Relaxed point defects in Sc2Pt (Pnma)

Each is one defect in a periodic cell, named by the atoms that it adds and removes. Nearby atoms may have rearranged, and its site needn't be the most stable one. Unless it was free, the lattice is the bulk crystal's, which may come from another functional.

One interstitial H atom (HPt8Sc16), relaxed in r2SCAN with the lattice free:
25
Lattice="13.1816 0 -0.0325 19.7724 4.5068 -0.0488 19.7516 0 8.1868" pbc="T T T"
Sc 22.119 3.386 0.583
Sc 28.693 3.386 0.558
Pt 18.173 3.386 0.778
Pt 24.786 3.386 0.771
Sc 13.277 1.131 1.412
Sc 19.868 1.134 1.396
Sc 23.159 1.1 2.623
Sc 16.569 1.166 2.639
Pt 34.66 3.386 3.116
Pt 28.045 3.386 3.249
Sc 25.37 3.386 3.446
Sc 31.987 3.386 3.41
Sc 20.746 1.121 4.72
Sc 27.337 1.144 4.704
Pt 18.046 1.129 4.875
Pt 24.637 1.136 4.859
H 33.923 3.386 4.901
Sc 29.575 3.386 5.449
Sc 36.136 3.386 5.454
Sc 39.446 3.386 6.727
Sc 32.854 3.386 6.772
Pt 27.936 1.134 7.389
Pt 34.527 1.131 7.372
Sc 24.03 1.129 7.537
Sc 30.621 1.136 7.521
